Relaxed structures from a DFT study of the C11b MoSi2(110) / 11.3 C atoms per nm² / C11b MoSi2(110) junction

They can include metastable forms and reference structures, such as a clean host or a free molecule. Learned potentials proposed many of the starting structures, and made any amorphous part.

The stack (C8Mo43Si86), relaxed in r2SCAN under constraints:
137
Lattice="9.0347 0 0 4.4961 7.8366 0 0 0 37" pbc="T T F"
Si 1.114 0.645 6.5
Si 5.632 0.645 6.5
Mo 3.383 1.959 6.5
Mo 7.9 1.959 6.5
Si 5.651 3.273 6.5
Si 10.168 3.273 6.5
Si 3.362 4.564 6.5
Si 7.88 4.564 6.5
Mo 5.631 5.877 6.5
Mo 10.148 5.877 6.5
Si 7.899 7.191 6.5
Si 12.417 7.191 6.5
Mo 0 0 8.764
Mo 4.517 0 8.764
Si 2.268 1.314 8.764
Si 6.786 1.314 8.764
Si 4.497 2.604 8.764
Si 9.014 2.604 8.764
Mo 2.248 3.918 8.764
Mo 6.765 3.918 8.764
Si 4.516 5.232 8.764
Si 9.034 5.232 8.764
Si 6.745 6.523 8.764
Si 11.262 6.523 8.764
Si 1.114 0.646 11.014
Si 5.628 0.645 11.009
Mo 3.385 1.959 11.049
Mo 7.905 1.96 11.039
Si 5.653 3.275 11.021
Si 10.173 3.276 11.021
Si 3.359 4.561 11.02
Si 7.876 4.558 11.016
Mo 5.629 5.875 11.043
Mo 10.146 5.878 11.04
Si 7.898 7.191 11.001
Si 12.422 7.191 11.01
Si 6.812 1.327 13.242
Si 2.276 1.324 13.293
Si 4.49 2.605 13.3
Si 9.02 2.603 13.305
Mo 6.76 3.916 13.323
Mo 11.281 3.932 13.322
Si 4.515 5.229 13.304
Si 9.04 5.229 13.279
Si 6.734 6.515 13.261
Si 11.255 6.519 13.259
Mo 4.497 7.835 13.306
Mo 9.015 7.822 13.305
Si 5.642 0.673 15.394
Si 1.177 0.673 15.503
Si 7.912 4.606 15.502
Si 7.804 7.115 15.462
Si 12.417 7.154 15.488
Mo 3.384 1.943 15.566
Mo 7.926 1.955 15.571
Si 5.662 3.25 15.58
Si 10.186 3.237 15.553
Si 3.371 4.605 15.567
Mo 5.633 5.854 15.574
Mo 10.131 5.902 15.606
C 9.978 7.698 17.134
C 7.923 0.217 17.19
C 4.284 0.81 17.43
C 6.935 2.938 17.432
Mo 2.304 0.012 17.737
Mo 4.401 3.911 17.743
Si 9.243 1.344 17.799
Si 2.29 2.607 17.826
Mo 8.981 3.826 17.755
Si 6.697 4.929 17.763
Si 11.252 5.056 17.835
Si 8.819 6.354 17.758
Si 4.56 6.578 17.811
C 6.657 0.387 17.894
C 6.276 1.844 18.104
C 4.876 1.905 18.142
C 11.258 7.739 19.266
Mo 3.35 5.818 20.031
Mo 7.874 5.806 20.024
Si 3.353 0.599 20.148
Mo 1.091 1.897 20.12
Si 3.405 3.203 20.102
Si 5.585 4.482 20.097
Si 10.122 4.487 20.1
Si 5.626 7.138 20.05
Si 7.875 3.202 20.174
Mo 5.64 1.857 20.31
Si 7.982 0.634 20.395
Si 9.994 7.077 20.368
Si 2.225 2.557 22.411
Mo 4.476 3.88 22.395
Mo 9.007 3.871 22.401
Si 6.739 5.174 22.405
Si 11.272 5.172 22.425
Si 4.465 6.466 22.422
Mo 6.725 7.767 22.397
Si 4.478 1.244 22.479
Si 9.049 1.27 22.507
Si 6.745 2.562 22.474
Si 8.954 6.446 22.512
Mo 11.245 7.77 22.481
Si 3.34 0.587 24.711
Si 7.87 0.59 24.734
Mo 1.108 1.909 24.688
Mo 5.614 1.904 24.695
Si 3.371 3.221 24.702
Si 7.888 3.222 24.712
Si 5.591 4.507 24.698
Si 10.117 4.506 24.707
Mo 3.348 5.82 24.685
Mo 7.854 5.815 24.691
Si 5.615 7.13 24.704
Si 10.128 7.129 24.736
Si 4.502 1.257 26.966
Si 9.019 1.257 26.966
Si 2.213 2.548 26.966
Si 6.73 2.548 26.966
Mo 4.481 3.862 26.966
Mo 8.999 3.862 26.966
Si 6.75 5.175 26.966
Si 11.267 5.175 26.966
Si 4.461 6.466 26.966
Si 8.978 6.466 26.966
Mo 6.729 7.78 26.966
Mo 11.247 7.78 26.966
Si 3.347 0.589 29.23
Si 7.865 0.589 29.23
Mo 1.099 1.903 29.23
Mo 5.616 1.903 29.23
Si 3.367 3.216 29.23
Si 7.884 3.216 29.23
Si 5.595 4.507 29.23
Si 10.113 4.507 29.23
Mo 3.347 5.821 29.23
Mo 7.864 5.821 29.23
Si 5.615 7.135 29.23
Si 10.132 7.135 29.23

The stack (C8Mo43Si86), relaxed in r2SCAN under constraints:
137
Lattice="9.0347 0 0 4.4961 7.8366 0 0 0 37" pbc="T T F"
Si 1.114 0.645 6.5
Si 5.632 0.645 6.5
Mo 3.383 1.959 6.5
Mo 7.9 1.959 6.5
Si 5.651 3.273 6.5
Si 10.168 3.273 6.5
Si 3.362 4.564 6.5
Si 7.88 4.564 6.5
Mo 5.631 5.877 6.5
Mo 10.148 5.877 6.5
Si 7.899 7.191 6.5
Si 12.417 7.191 6.5
Mo 0 0 8.764
Mo 4.517 0 8.764
Si 2.268 1.314 8.764
Si 6.786 1.314 8.764
Si 4.497 2.604 8.764
Si 9.014 2.604 8.764
Mo 2.248 3.918 8.764
Mo 6.765 3.918 8.764
Si 4.516 5.232 8.764
Si 9.034 5.232 8.764
Si 6.745 6.523 8.764
Si 11.262 6.523 8.764
Si 1.114 0.645 11.022
Si 5.631 0.646 11.024
Mo 3.382 1.961 11.04
Mo 7.894 1.956 11.041
Si 5.654 3.27 11.026
Si 10.162 3.269 11.001
Si 3.364 4.564 10.997
Si 7.879 4.563 11.021
Mo 5.64 5.882 11.033
Mo 10.148 5.876 11.047
Si 7.904 7.196 11.021
Si 12.415 7.196 11.023
Si 8.993 2.596 13.245
Si 4.535 5.249 13.208
Mo 0 -0.001 13.322
Mo 4.523 0.004 13.31
Si 2.262 1.31 13.293
Si 6.782 1.307 13.317
Si 4.505 2.6 13.297
Mo 2.245 3.914 13.266
Mo 6.756 3.911 13.327
Si 9.019 5.231 13.3
Si 6.752 6.524 13.282
Si 11.268 6.524 13.294
Si 3.518 4.577 15.332
Si 10.088 3.224 15.418
Si 7.876 7.231 15.503
Si 1.119 0.642 15.594
Si 5.62 0.638 15.597
Mo 3.376 1.952 15.568
Mo 7.932 1.96 15.647
Si 5.671 3.244 15.616
Si 7.877 4.58 15.619
Mo 5.62 5.886 15.597
Mo 10.059 5.902 15.58
Si 12.389 7.179 15.604
C 11.277 4.096 16.501
C 8.555 5.449 17.448
Si 2.257 1.106 17.899
Si 6.771 1.237 17.928
C 3.951 1.87 17.884
C 11.32 4.386 17.903
Si 4.791 5.394 17.899
Si 6.863 6.498 17.909
Si 11.284 6.46 17.93
Mo 9.076 7.684 17.924
Mo 4.499 7.799 17.924
Si 8.962 2.45 17.986
Mo 6.838 3.88 17.973
C 4.451 2.997 18.527
C 3.588 4.215 18.549
C 10.145 3.867 18.643
C 8.942 4.707 18.562
Si 5.706 0.503 20.247
Mo 3.49 1.73 20.243
Si 5.682 3.146 20.21
Si 12.458 7.09 20.246
Si 1.178 0.538 20.274
Mo 7.924 1.844 20.254
Si 7.909 4.46 20.311
Mo 5.757 5.811 20.274
Mo 10.132 5.784 20.266
Si 7.955 7.08 20.292
Si 10.271 3.039 20.351
Si 3.484 4.598 20.386
Si 2.328 1.199 22.539
Si 6.835 1.204 22.542
Si 4.562 2.487 22.518
Mo 2.315 3.814 22.491
Mo 6.817 3.805 22.543
Si 9.087 5.121 22.537
Si 6.816 6.421 22.547
Si 11.317 6.426 22.539
Mo 4.552 7.732 22.521
Mo 9.075 7.73 22.534
Si 9.052 2.495 22.555
Si 4.607 5.131 22.571
Si 1.173 0.538 24.802
Si 5.687 0.537 24.802
Mo 7.958 1.848 24.793
Mo 3.437 1.858 24.786
Si 5.708 3.162 24.804
Si 10.228 3.164 24.809
Si 3.421 4.455 24.811
Si 7.937 4.455 24.802
Mo 5.691 5.774 24.798
Mo 10.211 5.762 24.787
Si 7.96 7.085 24.805
Si 12.474 7.084 24.802
Si 2.327 1.206 27.061
Si 6.844 1.206 27.061
Si 4.555 2.496 27.061
Si 9.073 2.496 27.061
Mo 2.306 3.81 27.061
Mo 6.824 3.81 27.061
Si 4.575 5.124 27.061
Si 9.092 5.124 27.061
Si 6.803 6.415 27.061
Si 11.321 6.415 27.061
Mo 4.554 7.728 27.061
Mo 9.072 7.728 27.061
Si 1.173 0.537 29.325
Si 5.69 0.537 29.325
Mo 3.441 1.851 29.325
Mo 7.958 1.851 29.325
Si 5.709 3.165 29.325
Si 10.227 3.165 29.325
Si 3.421 4.455 29.325
Si 7.938 4.455 29.325
Mo 5.689 5.769 29.325
Mo 10.206 5.769 29.325
Si 7.957 7.083 29.325
Si 12.475 7.083 29.325

The stack (C8Mo43Si86), relaxed in r2SCAN under constraints:
137
Lattice="9.0347 0 0 4.4961 7.8366 0 0 0 37" pbc="T T F"
Si 1.114 0.645 6.5
Si 5.632 0.645 6.5
Mo 3.383 1.959 6.5
Mo 7.9 1.959 6.5
Si 5.651 3.273 6.5
Si 10.168 3.273 6.5
Si 3.362 4.564 6.5
Si 7.88 4.564 6.5
Mo 5.631 5.877 6.5
Mo 10.148 5.877 6.5
Si 7.899 7.191 6.5
Si 12.417 7.191 6.5
Mo 0 0 8.764
Mo 4.517 0 8.764
Si 2.268 1.314 8.764
Si 6.786 1.314 8.764
Si 4.497 2.604 8.764
Si 9.014 2.604 8.764
Mo 2.248 3.918 8.764
Mo 6.765 3.918 8.764
Si 4.516 5.232 8.764
Si 9.034 5.232 8.764
Si 6.745 6.523 8.764
Si 11.262 6.523 8.764
Si 1.118 0.645 11.017
Si 5.624 0.644 11.022
Mo 3.383 1.961 11.028
Mo 7.898 1.957 11.021
Si 5.651 3.274 11.033
Si 10.17 3.276 11.023
Si 3.364 4.562 11.023
Si 7.879 4.564 11.035
Mo 5.631 5.877 11.027
Mo 10.148 5.875 11.032
Si 7.898 7.187 11.027
Si 12.413 7.187 11.018
Si 6.772 1.312 13.243
Mo 0.004 0.003 13.278
Mo 4.502 0.013 13.293
Si 2.27 1.311 13.275
Si 4.491 2.602 13.32
Si 9.009 2.6 13.264
Mo 2.259 3.902 13.307
Mo 6.772 3.919 13.305
Si 4.53 5.242 13.271
Si 9.036 5.234 13.309
Si 6.761 6.522 13.306
Si 11.261 6.522 13.303
Si 1.128 0.585 15.517
Si 5.651 0.613 15.507
Mo 7.871 1.95 15.51
Si 10.095 3.294 15.477
Si 3.429 4.593 15.513
Mo 10.211 5.909 15.502
Si 12.432 7.235 15.529
Mo 3.39 1.967 15.63
Si 5.627 3.24 15.591
Si 7.905 4.578 15.625
Mo 5.658 5.873 15.557
Si 7.958 7.137 15.641
C 1.792 2.83 17.187
C 11.63 5.078 17.162
C 4.778 2.338 17.383
Si 8.985 2.439 17.59
Mo 4.536 0.192 17.838
Si 6.765 1.309 17.795
Si 4.502 5.385 17.837
Si 6.824 6.47 17.846
Mo 9.04 0.018 17.865
Si 2.23 1.18 17.944
Mo 6.571 3.869 17.9
C 11.154 3.985 18.021
Si 11.145 6.67 17.976
C 4.481 3.153 18.472
C 8.637 3.847 18.723
C 3.274 3.754 18.911
C 10.028 4.34 18.984
Si 7.949 7.3 20.145
Si 1.14 0.724 20.167
Si 5.671 0.738 20.199
Mo 3.457 2.034 20.239
Mo 7.91 2.087 20.165
Si 7.886 4.782 20.247
Mo 5.678 5.977 20.225
Si 12.424 7.343 20.175
Si 5.688 3.378 20.281
Mo 10.194 6.077 20.309
Si 3.408 4.862 20.394
Si 10.249 3.233 20.46
Mo 4.553 0.126 22.511
Mo 9.078 0.138 22.477
Si 2.319 1.417 22.52
Si 6.821 1.445 22.481
Si 4.546 2.72 22.518
Si 9.027 2.732 22.537
Mo 6.817 4.043 22.509
Mo 11.339 4.035 22.531
Si 4.587 5.364 22.55
Si 9.08 5.357 22.52
Si 6.795 6.656 22.478
Si 11.311 6.667 22.507
Si 1.156 0.769 24.77
Si 5.675 0.765 24.767
Mo 3.424 2.086 24.771
Mo 7.939 2.079 24.772
Si 5.698 3.396 24.78
Si 10.209 3.395 24.791
Si 3.414 4.692 24.799
Si 7.926 4.691 24.782
Mo 5.68 6.008 24.769
Mo 10.2 5.998 24.773
Si 7.947 7.316 24.769
Si 12.461 7.319 24.771
Mo 4.563 0.125 27.037
Mo 9.08 0.125 27.037
Si 2.314 1.439 27.037
Si 6.831 1.439 27.037
Si 4.542 2.73 27.037
Si 9.06 2.73 27.037
Mo 6.811 4.043 27.037
Mo 11.328 4.043 27.037
Si 4.562 5.357 27.037
Si 9.079 5.357 27.037
Si 6.79 6.648 27.037
Si 11.308 6.648 27.037
Si 1.16 0.77 29.301
Si 5.677 0.77 29.301
Mo 3.428 2.084 29.301
Mo 7.945 2.084 29.301
Si 5.697 3.398 29.301
Si 10.214 3.398 29.301
Si 3.408 4.689 29.301
Si 7.925 4.689 29.301
Mo 5.676 6.003 29.301
Mo 10.193 6.003 29.301
Si 7.945 7.316 29.301
Si 12.462 7.316 29.301

The stack (C8Mo42Si84), relaxed in r2SCAN under constraints:
134
Lattice="9.0347 0 0 4.4961 7.8366 0 0 0 37" pbc="T T F"
Si 1.114 0.645 6.5
Si 5.632 0.645 6.5
Mo 3.383 1.959 6.5
Mo 7.9 1.959 6.5
Si 5.651 3.273 6.5
Si 10.168 3.273 6.5
Si 3.362 4.564 6.5
Si 7.88 4.564 6.5
Mo 5.631 5.877 6.5
Mo 10.148 5.877 6.5
Si 7.899 7.191 6.5
Si 12.417 7.191 6.5
Mo 0 0 8.764
Mo 4.517 0 8.764
Si 2.268 1.314 8.764
Si 6.786 1.314 8.764
Si 4.497 2.604 8.764
Si 9.014 2.604 8.764
Mo 2.248 3.918 8.764
Mo 6.765 3.918 8.764
Si 4.516 5.232 8.764
Si 9.034 5.232 8.764
Si 6.745 6.523 8.764
Si 11.262 6.523 8.764
Si 1.12 0.645 11.038
Mo 3.38 1.965 11.017
Mo 7.9 1.955 11.025
Si 5.649 3.269 11.026
Si 10.165 3.272 11.017
Si 3.37 4.568 11.012
Si 7.877 4.561 11.033
Mo 5.634 5.882 11.033
Mo 10.152 5.872 11.015
Si 7.9 7.194 11.022
Si 12.419 7.194 11.016
Si 5.629 0.647 11.054
Mo 4.536 0.02 13.261
Si 2.28 1.306 13.299
Si 6.79 1.313 13.324
Si 4.487 2.602 13.315
Si 9.013 2.59 13.273
Mo 6.754 3.92 13.31
Mo 11.282 3.928 13.252
Si 4.519 5.213 13.295
Si 9.001 5.274 13.268
Si 6.769 6.508 13.317
Si 11.288 6.549 13.273
Mo 4.523 7.822 13.324
Si 10.047 3.455 15.347
Mo 10.168 5.915 15.433
Si 1.292 0.403 15.464
Si 5.594 0.688 15.508
Mo 3.365 1.927 15.518
Mo 7.875 2.005 15.54
Si 3.324 4.608 15.504
Si 7.899 4.597 15.495
Si 5.613 3.2 15.593
Mo 5.618 5.809 15.628
Si 12.409 7.172 15.604
Si 7.954 7.179 16.079
C 10.114 1.958 16.441
C 10.328 5.785 17.557
Si 4.492 1.283 17.717
C 1.381 2.268 17.779
Si 6.773 2.547 17.76
Si 4.389 6.568 17.783
Mo 11.216 7.795 17.766
Mo 4.255 3.886 17.85
Si 6.661 5.349 17.863
C 2.192 3.395 18.046
C 11.249 4.747 17.969
C 8.001 6.714 17.989
C 9.14 5.941 18.361
C 0.994 1.717 19.032
Si 6.722 1.251 19.937
Mo 8.915 7.765 19.892
Si 4.485 2.479 19.998
Mo 6.69 3.868 19.971
Si 9.023 5.078 20.024
Si 4.427 5.216 20.019
Si 11.331 6.445 19.992
Si 6.706 6.477 20.03
Mo 4.504 7.748 20.04
Si 8.865 2.696 20.097
Mo 2.239 3.838 20.143
Si 2.309 1.071 20.169
Si 5.608 0.572 22.237
Mo 7.854 1.914 22.237
Mo 10.112 5.823 22.247
Si 12.372 7.136 22.244
Si 1.073 0.582 22.287
Mo 3.365 1.883 22.267
Si 5.604 3.213 22.26
Si 10.126 3.199 22.299
Si 3.354 4.516 22.302
Si 7.825 4.52 22.281
Mo 5.593 5.81 22.268
Si 7.884 7.11 22.278
Si 6.748 1.25 24.54
Si 2.235 1.254 24.543
Si 8.973 2.542 24.538
Mo 2.213 3.858 24.529
Mo 6.731 3.852 24.526
Si 4.485 5.177 24.546
Si 9.002 5.172 24.54
Si 6.709 6.461 24.543
Si 11.226 6.464 24.531
Mo 8.978 7.776 24.522
Mo 13.493 7.78 24.524
Si 4.464 2.545 24.552
Si 1.079 0.585 26.796
Si 5.596 0.585 26.796
Mo 3.347 1.899 26.796
Mo 7.864 1.899 26.796
Si 5.615 3.213 26.796
Si 10.133 3.213 26.796
Si 3.327 4.503 26.796
Si 7.844 4.503 26.796
Mo 5.595 5.817 26.796
Mo 10.112 5.817 26.796
Si 7.863 7.131 26.796
Si 12.381 7.131 26.796
Si 2.233 1.254 29.06
Si 6.75 1.254 29.06
Si 4.461 2.544 29.06
Si 8.979 2.544 29.06
Mo 6.73 3.858 29.06
Mo 11.247 3.858 29.06
Si 4.481 5.172 29.06
Si 8.998 5.172 29.06
Si 6.709 6.463 29.06
Si 11.227 6.463 29.06
Mo 8.978 7.776 29.06
Mo 13.495 7.776 29.06

The stack (C8Mo42Si84), relaxed in r2SCAN under constraints:
134
Lattice="9.0347 0 0 4.4961 7.8366 0 0 0 37" pbc="T T F"
Si 1.114 0.645 6.5
Si 5.632 0.645 6.5
Mo 3.383 1.959 6.5
Mo 7.9 1.959 6.5
Si 5.651 3.273 6.5
Si 10.168 3.273 6.5
Si 3.362 4.564 6.5
Si 7.88 4.564 6.5
Mo 5.631 5.877 6.5
Mo 10.148 5.877 6.5
Si 7.899 7.191 6.5
Si 12.417 7.191 6.5
Mo 0 0 8.764
Mo 4.517 0 8.764
Si 2.268 1.314 8.764
Si 6.786 1.314 8.764
Si 4.497 2.604 8.764
Si 9.014 2.604 8.764
Mo 2.248 3.918 8.764
Mo 6.765 3.918 8.764
Si 4.516 5.232 8.764
Si 9.034 5.232 8.764
Si 6.745 6.523 8.764
Si 11.262 6.523 8.764
Si 1.109 0.644 11.037
Si 5.634 0.646 11.025
Mo 3.381 1.961 11.021
Mo 7.897 1.965 11.027
Si 5.653 3.275 11.023
Si 10.167 3.272 11.027
Si 3.363 4.565 11.027
Si 7.881 4.565 11.023
Mo 5.632 5.873 11.03
Mo 10.15 5.876 11.022
Si 7.894 7.19 11.016
Si 12.418 7.192 11.026
Si 2.268 1.313 13.282
Si 6.791 1.313 13.289
Si 4.5 2.604 13.258
Si 9.011 2.595 13.316
Mo 6.766 3.923 13.312
Mo 11.277 3.919 13.298
Si 4.513 5.245 13.303
Si 9.043 5.229 13.278
Si 6.744 6.53 13.312
Si 11.264 6.516 13.287
Mo 9.017 7.823 13.265
Mo 13.526 7.834 13.294
Si 5.594 0.631 15.466
Si 1.17 0.657 15.525
Mo 3.411 1.95 15.452
Si 5.635 3.187 15.482
Si 10.204 3.182 15.546
Si 3.37 4.635 15.531
Si 7.916 4.671 15.49
Mo 5.604 5.901 15.545
Mo 7.907 1.938 15.576
Mo 10.142 5.893 15.568
Si 7.915 7.211 15.582
Si 12.318 7.228 15.625
C 6.711 3.013 17.186
C 7.763 0.298 17.395
Mo 4.554 3.9 17.632
Si 2.426 2.522 17.717
Mo 9.033 3.807 17.656
Si 6.782 5.059 17.695
Mo 6.746 7.75 17.723
Si 9.231 1.343 17.816
Si 11.275 5.084 17.778
Si 9.015 6.546 17.759
Si 4.487 6.607 17.837
C 6.158 2.062 18.086
C 6.576 0.708 18.16
C 5.349 2.443 19.212
C 6.104 0.256 19.422
Si 3.422 0.363 19.857
Mo 7.927 5.64 19.875
C 5.123 1.204 19.965
Mo 1.373 1.877 19.971
Si 3.43 3.249 19.962
Si 5.795 4.256 20.013
Si 10.22 4.517 19.974
Mo 3.523 5.676 20.017
Si 5.64 7.131 19.992
Si 8.139 3.026 20.088
C 11.299 7.231 20.244
Si 4.849 1.192 21.95
Si 9.223 1.138 22.127
Si 2.498 2.401 22.237
Si 6.977 2.411 22.171
Si 6.977 5.058 22.232
Si 4.724 6.36 22.239
Si 9.228 6.396 22.163
Mo 6.99 7.664 22.201
Mo 4.687 3.789 22.283
Mo 9.234 3.775 22.257
Si 11.475 5.027 22.275
Mo 11.52 7.583 22.289
Si 3.622 0.475 24.444
Si 8.139 0.484 24.498
Mo 1.358 1.777 24.492
Mo 5.883 1.786 24.506
Si 3.619 3.078 24.49
Si 8.126 3.09 24.451
Si 5.858 4.389 24.49
Si 10.361 4.387 24.494
Mo 3.603 5.697 24.506
Mo 8.115 5.711 24.496
Si 5.871 7.02 24.47
Si 10.369 7.017 24.465
Si 4.759 1.135 26.744
Si 9.277 1.135 26.744
Si 2.471 2.426 26.744
Si 6.988 2.426 26.744
Mo 4.739 3.74 26.744
Mo 9.256 3.74 26.744
Si 7.007 5.054 26.744
Si 11.525 5.054 26.744
Si 4.719 6.344 26.744
Si 9.236 6.344 26.744
Mo 6.987 7.658 26.744
Mo 11.504 7.658 26.744
Si 3.605 0.467 29.008
Si 8.123 0.467 29.008
Mo 1.356 1.781 29.008
Mo 5.874 1.781 29.008
Si 3.625 3.094 29.008
Si 8.142 3.094 29.008
Si 5.853 4.385 29.008
Si 10.371 4.385 29.008
Mo 3.604 5.699 29.008
Mo 8.122 5.699 29.008
Si 5.873 7.013 29.008
Si 10.39 7.013 29.008

The stack (C8Mo43Si86), relaxed in r2SCAN under constraints:
137
Lattice="9.0347 0 0 4.4961 7.8366 0 0 0 37" pbc="T T F"
Si 1.114 0.645 6.5
Si 5.632 0.645 6.5
Mo 3.383 1.959 6.5
Mo 7.9 1.959 6.5
Si 5.651 3.273 6.5
Si 10.168 3.273 6.5
Si 3.362 4.564 6.5
Si 7.88 4.564 6.5
Mo 5.631 5.877 6.5
Mo 10.148 5.877 6.5
Si 7.899 7.191 6.5
Si 12.417 7.191 6.5
Mo 0 0 8.764
Mo 4.517 0 8.764
Si 2.268 1.314 8.764
Si 6.786 1.314 8.764
Si 4.497 2.604 8.764
Si 9.014 2.604 8.764
Mo 2.248 3.918 8.764
Mo 6.765 3.918 8.764
Si 4.516 5.232 8.764
Si 9.034 5.232 8.764
Si 6.745 6.523 8.764
Si 11.262 6.523 8.764
Si 1.119 0.65 11.016
Si 5.628 0.647 11.013
Mo 3.383 1.958 11.038
Mo 7.907 1.956 11.032
Si 5.652 3.271 11.023
Si 10.175 3.275 11.03
Si 3.358 4.56 11.021
Si 7.878 4.557 11.015
Mo 5.627 5.879 11.039
Mo 10.144 5.88 11.036
Si 7.898 7.194 11.009
Si 12.424 7.193 11.017
Mo 0.009 0.012 13.321
Mo 4.514 0.008 13.304
Si 2.279 1.332 13.322
Si 6.81 1.324 13.251
Si 4.487 2.607 13.306
Si 9.025 2.61 13.306
Mo 2.252 3.921 13.312
Mo 6.769 3.903 13.297
Si 4.512 5.217 13.293
Si 9.028 5.227 13.292
Si 6.743 6.513 13.255
Si 11.246 6.517 13.256
Si 5.659 0.708 15.42
Si 7.789 7.113 15.45
Si 12.454 7.062 15.42
Si 5.624 3.274 15.527
Mo 5.655 5.824 15.502
Mo 10.084 5.905 15.5
Si 1.157 0.716 15.572
Mo 7.917 1.949 15.6
Mo 3.382 1.964 15.629
Si 10.174 3.28 15.561
Si 3.357 4.62 15.622
Si 7.865 4.592 15.55
C 9.993 7.618 17.088
C 12.453 7.745 17.16
C 4.424 0.863 17.379
C 7.507 2.499 17.708
Mo 2.323 0.034 17.779
Si 2.244 2.686 17.848
Mo 9.05 4.001 17.796
Si 6.731 5.123 17.832
Si 8.766 6.409 17.755
Si 8.964 1.344 17.904
Mo 4.462 3.985 17.875
Si 11.282 5.303 17.878
Si 4.707 6.527 17.857
C 11.216 7.424 17.861
C 5.011 1.882 18.203
C 6.218 2.499 18.192
C 11.235 7.732 19.268
Mo 10.125 2.028 20.131
Si 5.64 7.262 20.118
Si 3.346 0.736 20.176
Si 3.37 3.371 20.207
Si 7.901 3.367 20.24
Si 5.607 4.655 20.221
Si 10.149 4.653 20.168
Mo 7.899 5.947 20.163
Mo 5.603 2.068 20.275
Mo 12.442 5.942 20.269
Si 7.935 0.769 20.356
Si 9.986 7.247 20.45
Mo 2.244 0.074 22.464
Mo 6.76 0.086 22.523
Si 4.492 1.387 22.532
Si 9.057 1.396 22.536
Si 2.231 2.68 22.476
Si 6.759 2.694 22.537
Mo 4.502 3.982 22.483
Mo 9.025 3.992 22.471
Si 6.759 5.308 22.481
Si 11.281 5.306 22.496
Si 4.488 6.604 22.493
Si 8.966 6.576 22.568
Mo 12.397 5.954 24.749
Si 3.356 0.719 24.77
Si 7.887 0.723 24.791
Mo 5.632 2.03 24.764
Mo 10.153 2.036 24.754
Si 3.383 3.348 24.765
Si 7.902 3.349 24.772
Si 5.607 4.636 24.768
Si 10.131 4.634 24.771
Mo 7.871 5.946 24.758
Si 5.63 7.264 24.766
Si 10.145 7.263 24.791
Mo 2.248 0.073 27.03
Mo 6.765 0.073 27.03
Si 4.516 1.387 27.03
Si 9.033 1.387 27.03
Si 2.227 2.678 27.03
Si 6.745 2.678 27.03
Mo 4.496 3.991 27.03
Mo 9.013 3.991 27.03
Si 6.764 5.305 27.03
Si 11.281 5.305 27.03
Si 4.475 6.596 27.03
Si 8.993 6.596 27.03
Si 3.362 0.719 29.294
Si 7.879 0.719 29.294
Mo 5.63 2.032 29.294
Mo 10.148 2.032 29.294
Si 3.381 3.346 29.294
Si 7.899 3.346 29.294
Si 5.61 4.637 29.294
Si 10.127 4.637 29.294
Mo 7.878 5.951 29.294
Mo 12.396 5.951 29.294
Si 5.629 7.264 29.294
Si 10.147 7.264 29.294
